Relaxed point defects in YScAl2O6 (Pmn21)

Each is one defect in a periodic cell, named by the atoms that it adds and removes. Nearby atoms may have rearranged, and its site needn't be the most stable one. Unless it was free, the lattice is the bulk crystal's, which may come from another functional.

One interstitial Cu atom (Al16CuO48Sc8Y8, charge +1), loosely relaxed in r2SCAN:
81
Lattice="0 0 -10.115 7.2923 5.2945 -5.0575 7.2923 -5.2945 -5.0575" pbc="T T T"
O 10.935 -1.152 -17.127
O 13.198 0.286 -16.719
O 8.793 2.836 -16.181
O 10.944 1.32 -15.594
Al 8.999 -3.832 -15.163
Al 12.82 1.243 -15.154
Al 9.059 1.262 -15.158
Sc 10.929 -1.553 -15.071
O 7.257 -4.067 -14.568
O 7.283 1.18 -14.565
O 9.475 -0.305 -14.165
O 12.394 -0.318 -14.166
O 9.488 -2.833 -13.703
O 9.504 2.384 -13.669
O 7.331 3.778 -13.115
O 7.267 -1.526 -13.035
Al 5.452 -1.33 -12.621
Al 9.096 -1.34 -12.625
Y 10.932 0.962 -12.634
Al 5.497 3.986 -12.636
Sc 7.278 -3.613 -12.512
Sc 7.321 1.711 -12.531
O 3.644 -1.201 -12.077
O 10.934 -1.223 -12.032
O 5.871 0.33 -11.66
O 8.722 0.299 -11.653
O 13.146 0.303 -11.653
O 8.711 -2.444 -11.165
O 5.946 2.9 -11.181
O 8.784 2.871 -11.168
O 5.783 -2.456 -11.108
O 3.665 1.803 -10.69
Cu 3.606 -0.05 -10.529
O 10.939 1.517 -10.517
Y 7.265 -0.999 -10.197
Al 9.087 -3.941 -10.114
Al 9.114 1.343 -10.099
Al 5.563 1.46 -10.116
Y 7.364 4.254 -10.145
Sc 10.937 -1.647 -9.969
Sc 3.68 -2.101 -9.861
O 7.3 -4.124 -9.508
O 7.315 1.225 -9.52
O 5.087 -0.261 -9.128
O 9.499 -0.276 -9.133
O 12.372 -0.278 -9.13
O 2.187 -0.233 -9.114
O 5.099 -2.931 -8.588
O 9.461 -2.816 -8.649
O 5.105 2.446 -8.63
O 9.488 2.456 -8.631
O 7.253 -1.513 -8.054
O 7.313 3.772 -7.977
Y 10.93 1.028 -7.677
Al 1.834 -1.3 -7.58
Al 5.457 -1.296 -7.57
Al 9.084 -1.31 -7.581
Y 3.641 1.075 -7.601
Al 5.482 3.953 -7.566
Al 9.127 3.961 -7.564
Sc 7.247 -3.583 -7.478
Sc 7.294 1.683 -7.463
O 3.645 -1.163 -7.021
O 1.427 0.31 -6.598
O 5.859 0.316 -6.601
O 8.676 0.285 -6.602
O 5.803 -2.413 -6.097
O 8.648 -2.398 -6.123
O 5.869 2.858 -6.101
O 3.647 1.547 -5.437
Y 7.228 -1.028 -5.087
Al 5.495 1.359 -5.055
Y 7.315 4.294 -5.139
Al 5.465 -3.948 -5.036
Sc 3.644 -1.687 -4.96
O 2.22 -0.288 -4.083
O 5.071 -0.29 -4.086
O 5.086 -2.842 -3.559
O 5.12 2.476 -3.582
Y 3.645 1.081 -2.765
O 1.41 0.331 -1.539

One interstitial Cu atom (Al16CuO48Sc8Y8, charge +3), loosely relaxed in r2SCAN:
81
Lattice="0 0 -10.115 7.2923 5.2945 -5.0575 7.2923 -5.2945 -5.0575" pbc="T T T"
Al 12.774 -1.256 -17.72
O 10.962 -1.178 -17.175
O 13.127 0.361 -16.705
O 8.807 -2.417 -16.212
O 10.946 1.476 -15.582
Sc 10.994 -1.616 -15.181
Al 9.126 1.313 -15.182
Al 12.727 1.268 -15.075
O 7.318 -4.191 -14.715
O 7.318 1.208 -14.61
O 9.508 -0.446 -14.203
O 12.358 -0.324 -14.192
O 9.476 2.337 -13.68
O 5.212 2.506 -13.722
O 9.238 -3.183 -13.567
O 5.139 -2.833 -13.617
O 7.224 -1.391 -13.08
O 7.403 4.083 -13.131
Al 5.399 -1.126 -12.662
Y 10.925 0.933 -12.692
Al 9.058 -1.363 -12.604
Al 9.33 3.759 -12.618
Sc 7.313 1.64 -12.548
Sc 6.832 -3.224 -12.306
O 10.88 -1.283 -12.058
O 3.637 -1.097 -12.105
O 13.112 0.247 -11.686
O 8.712 0.279 -11.668
O 5.864 0.38 -11.687
O 8.566 -2.474 -11.187
O 8.72 2.805 -11.216
O 5.908 2.924 -11.231
O 5.694 -2.272 -11.044
O 3.671 1.586 -10.6
O 10.952 1.538 -10.544
Al 1.906 1.317 -10.289
Al 9.098 -3.915 -10.114
Sc 3.735 -1.707 -10.088
Y 7.29 -0.934 -10.102
Al 9.125 1.34 -10.128
Al 12.741 1.305 -10.127
Al 5.479 1.379 -10.146
Y 7.33 4.231 -10.144
Sc 10.955 -1.639 -9.986
O 7.279 -4.125 -9.563
O 7.293 1.255 -9.533
O 2.376 -0.378 -9.217
O 5.122 -0.299 -9.142
O 9.494 -0.264 -9.148
O 12.366 -0.252 -9.142
O 9.485 -2.801 -8.68
O 5.046 2.463 -8.709
O 9.512 2.486 -8.686
O 5.123 -2.921 -8.57
Cu 0.892 0.51 -8.175
O 7.305 -1.542 -7.984
O 7.294 3.764 -7.994
Y 10.888 1.036 -7.657
Al 5.495 -1.372 -7.571
Al 9.125 -1.325 -7.593
Y 3.791 1 -7.625
Al 5.431 3.915 -7.626
Sc 7.232 -3.631 -7.504
Sc 7.331 1.666 -7.484
O 3.73 -1.243 -6.978
O 1.612 0.157 -6.572
O 5.887 0.285 -6.617
O 8.738 0.289 -6.616
O 5.83 2.806 -6.182
O 5.894 -2.476 -6.062
O 8.805 2.837 -6.148
O 3.644 1.579 -5.476
Y 7.274 4.181 -5.311
Y 7.319 -1.016 -5.156
Al 5.497 1.347 -5.069
Sc 3.674 -1.671 -4.92
O 2.219 -0.269 -4.135
O 5.048 -0.236 -4.111
Y 3.645 1.13 -2.68
Al 1.852 -1.307 -2.565
O 1.421 0.3 -1.627

One interstitial Cu atom (Al16CuO48Sc8Y8, charge -1), loosely relaxed in r2SCAN:
81
Lattice="0 0 -10.115 7.2923 5.2945 -5.0575 7.2923 -5.2945 -5.0575" pbc="T T T"
O 10.986 -1.112 -17.202
O 13.094 0.231 -16.609
O 9.008 -2.296 -16.262
O 10.928 1.527 -15.617
Sc 10.932 -1.64 -15.171
Al 9.097 1.398 -15.2
Al 12.732 1.307 -15.111
Cu 7.307 -3.22 -14.582
O 7.298 1.208 -14.627
O 9.496 -0.263 -14.243
O 12.326 -0.292 -14.18
O 9.608 -2.824 -13.789
O 9.509 2.465 -13.728
O 7.273 -4.733 -13.571
O 7.296 -1.654 -13.199
O 7.3 3.617 -13.121
Y 10.879 1.006 -12.784
Al 5.486 -1.353 -12.706
Al 9.106 -1.355 -12.712
Al 5.505 3.993 -12.686
Al 12.733 -1.311 -12.65
Sc 7.295 1.66 -12.565
Sc 7.292 -3.682 -12.055
O 3.674 -1.191 -12.08
O 10.919 -1.199 -12.084
O 5.912 0.267 -11.717
O 8.681 0.262 -11.714
O 13.064 0.335 -11.727
O 8.804 -2.412 -11.156
O 5.873 2.86 -11.183
O 8.726 2.851 -11.191
O 5.794 -2.407 -11.148
O 3.766 1.534 -10.641
O 10.837 1.531 -10.635
Y 7.295 -1.025 -10.152
Al 2.04 1.329 -10.238
Al 12.563 1.327 -10.221
Y 7.3 4.245 -10.169
Al 5.517 1.345 -10.141
Al 9.079 1.343 -10.143
Sc 3.676 -1.686 -10.042
Sc 10.915 -1.684 -10.042
O 7.296 -4.081 -9.598
O 7.297 1.187 -9.552
O 2.298 -0.267 -9.221
O 5.108 -0.287 -9.189
O 9.484 -0.285 -9.187
O 12.286 -0.272 -9.213
O 5.065 -2.841 -8.653
O 9.531 -2.83 -8.669
O 5.161 2.434 -8.636
O 9.434 2.443 -8.649
O 7.298 3.845 -8.013
O 7.297 -1.509 -7.948
Y 3.657 1.069 -7.661
Y 10.923 1.072 -7.655
Al 1.798 -1.306 -7.628
Al 5.407 -1.298 -7.645
Al 9.181 -1.301 -7.645
Sc 7.289 1.78 -7.512
Sc 7.287 -3.546 -7.234
O 3.603 -1.116 -7.088
O 5.851 0.382 -6.682
O 8.737 0.382 -6.682
O 1.496 0.233 -6.501
O 5.591 -2.288 -6.141
O 5.858 2.928 -6.104
O 8.742 2.925 -6.11
O 3.673 1.528 -5.502
Y 7.298 -0.892 -5.335
Al 5.498 1.4 -5.081
Y 7.3 4.439 -5.12
Sc 3.666 -1.648 -5.045
Al 1.862 1.308 -5.001
O 2.269 -0.289 -4.073
O 5.099 -0.265 -4.125
O 4.978 -2.823 -3.663
O 5.09 2.459 -3.601
Y 3.708 1.008 -2.674
Al 1.86 -1.308 -2.539
O 1.525 0.337 -1.623

One interstitial Cu atom (Al16CuO48Sc8Y8, atomic moments summing to 0.9 μB), loosely relaxed in r2SCAN:
81
Lattice="0 0 -10.115 7.2923 5.2945 -5.0575 7.2923 -5.2945 -5.0575" pbc="T T T"
O 10.935 -1.194 -17.134
O 13.111 0.27 -16.685
O 10.922 1.488 -15.616
Al 9.11 1.311 -15.185
Sc 10.908 -1.688 -15.085
Al 12.698 1.285 -15.125
O 7.299 -4.06 -14.976
O 7.299 1.154 -14.595
O 9.507 -0.3 -14.203
O 12.352 -0.319 -14.217
O 9.509 -2.832 -13.724
O 9.522 2.424 -13.726
Cu 7.306 -4.992 -13.326
O 7.302 3.677 -13.185
O 7.299 -1.49 -12.981
Y 10.934 1.014 -12.71
Al 5.414 3.908 -12.663
Al 9.183 3.905 -12.666
Al 5.437 -1.315 -12.644
Al 9.158 -1.317 -12.647
Sc 7.294 1.657 -12.548
O 3.64 -1.186 -12.083
O 10.954 -1.187 -12.082
Sc 7.293 -3.296 -11.917
O 5.858 0.316 -11.678
O 8.736 0.313 -11.675
O 13.107 0.281 -11.749
O 8.733 2.849 -11.199
O 5.87 2.854 -11.194
O 8.937 -2.337 -11.055
O 5.661 -2.332 -11.049
O 3.659 1.529 -10.572
O 10.945 1.528 -10.571
Y 7.299 -0.975 -10.165
Al 1.842 1.338 -10.155
Y 7.3 4.259 -10.186
Al 5.47 1.345 -10.125
Al 9.128 1.344 -10.126
Sc 3.702 -1.709 -10.034
Sc 10.897 -1.708 -10.036
O 7.298 -4.063 -9.625
O 7.298 1.209 -9.537
O 2.24 -0.295 -9.172
O 12.359 -0.295 -9.165
O 5.084 -0.285 -9.14
O 9.512 -0.281 -9.139
O 5.086 2.437 -8.664
O 9.512 2.441 -8.673
O 5.094 -2.89 -8.608
O 9.506 -2.884 -8.619
O 7.299 -1.541 -8.038
O 7.299 3.774 -8.018
Y 3.633 1.024 -7.67
Y 10.959 1.023 -7.67
Al 5.472 -1.328 -7.592
Al 9.125 -1.329 -7.595
Al 5.44 3.944 -7.628
Sc 7.295 1.652 -7.481
Sc 7.293 -3.597 -7.423
O 3.659 -1.195 -7.021
O 1.482 0.268 -6.573
O 5.884 0.282 -6.624
O 8.708 0.278 -6.621
O 5.841 2.82 -6.154
O 8.757 2.816 -6.16
O 5.813 -2.402 -6.119
O 8.786 -2.409 -6.126
O 3.681 1.486 -5.5
Y 7.3 4.237 -5.355
Al 5.465 -3.955 -5.091
Y 7.301 -1.08 -5.078
Al 5.489 1.313 -5.066
Sc 3.69 -1.689 -4.97
Al 1.9 1.285 -5.014
O 2.244 -0.316 -4.105
O 5.09 -0.303 -4.087
O 5.087 -2.834 -3.598
O 5.079 2.421 -3.6
Al 1.864 -1.35 -2.573
Y 3.657 1.015 -2.596
O 1.488 0.278 -1.635

One interstitial Cu atom (Al16CuO48Sc8Y8, charge +2, atomic moments summing to 0.9 μB), loosely relaxed in r2SCAN:
81
Lattice="0 0 -10.115 7.2923 5.2945 -5.0575 7.2923 -5.2945 -5.0575" pbc="T T T"
O 10.972 -1.193 -17.086
O 13.151 0.314 -16.752
O 8.818 -2.474 -16.207
O 10.979 1.75 -15.755
Cu 10.552 -0.097 -15.55
Al 8.92 1.552 -15.108
Sc 11.144 -2.196 -15.043
O 7.295 -4.103 -14.588
O 7.23 1.24 -14.555
O 12.192 -0.291 -14.334
O 9.416 -0.105 -14.079
O 9.593 -2.854 -13.742
O 9.511 2.52 -13.723
O 7.353 -1.54 -13.124
O 7.271 3.751 -13.039
Al 5.511 -1.323 -12.647
Al 9.153 -1.324 -12.646
Al 12.718 -1.305 -12.63
Y 10.918 1.117 -12.633
Al 5.47 3.963 -12.649
Al 9.103 3.969 -12.639
Sc 7.299 -3.598 -12.542
Sc 7.29 1.653 -12.488
O 3.639 -1.192 -12.091
O 10.942 -1.151 -12.085
O 5.928 0.251 -11.675
O 13.127 0.321 -11.713
O 8.727 0.287 -11.624
O 8.801 -2.458 -11.196
O 5.942 -2.418 -11.197
O 8.729 2.832 -11.178
O 5.795 2.8 -11.113
O 3.69 1.25 -10.573
O 10.941 1.541 -10.471
Al 5.515 -3.869 -10.152
Y 7.386 -1.093 -10.154
Y 7.285 4.286 -10.243
Al 5.564 1.162 -10.106
Al 1.787 1.273 -10.119
Al 9.092 1.332 -10.099
Sc 10.951 -1.7 -10.036
Sc 3.659 -1.56 -10.027
O 7.287 -4.105 -9.543
O 7.313 1.13 -9.514
O 12.379 -0.292 -9.165
O 2.194 -0.287 -9.12
O 5.117 -0.345 -9.111
O 9.543 -0.309 -9.108
O 5.117 -2.872 -8.639
O 9.477 -2.867 -8.649
O 5.145 2.331 -8.593
O 9.425 2.448 -8.628
O 7.212 3.803 -8.092
O 7.334 -1.513 -7.972
Y 10.975 1.097 -7.841
Al 9.148 -1.382 -7.584
Al 5.494 -1.349 -7.575
Y 3.641 0.966 -7.595
Al 9.072 3.98 -7.598
Sc 7.292 -3.621 -7.497
Sc 7.222 1.744 -7.522
O 3.655 -1.221 -6.978
O 1.428 0.29 -6.619
O 5.896 0.308 -6.605
O 8.842 0.266 -6.489
O 8.606 2.883 -6.151
O 5.87 -2.444 -6.118
O 5.793 2.887 -6.106
O 3.653 1.496 -5.471
Al 5.502 -3.931 -5.075
Y 7.305 -1.03 -5.138
Al 1.821 1.32 -5.064
Y 7.222 4.29 -5.096
Al 5.467 1.341 -5.046
Sc 3.644 -1.651 -4.927
O 2.198 -0.299 -4.098
O 5.083 -0.291 -4.084
O 5.145 -2.822 -3.597
O 5.056 2.461 -3.567
Y 3.637 0.984 -2.66
O 1.381 0.273 -1.563
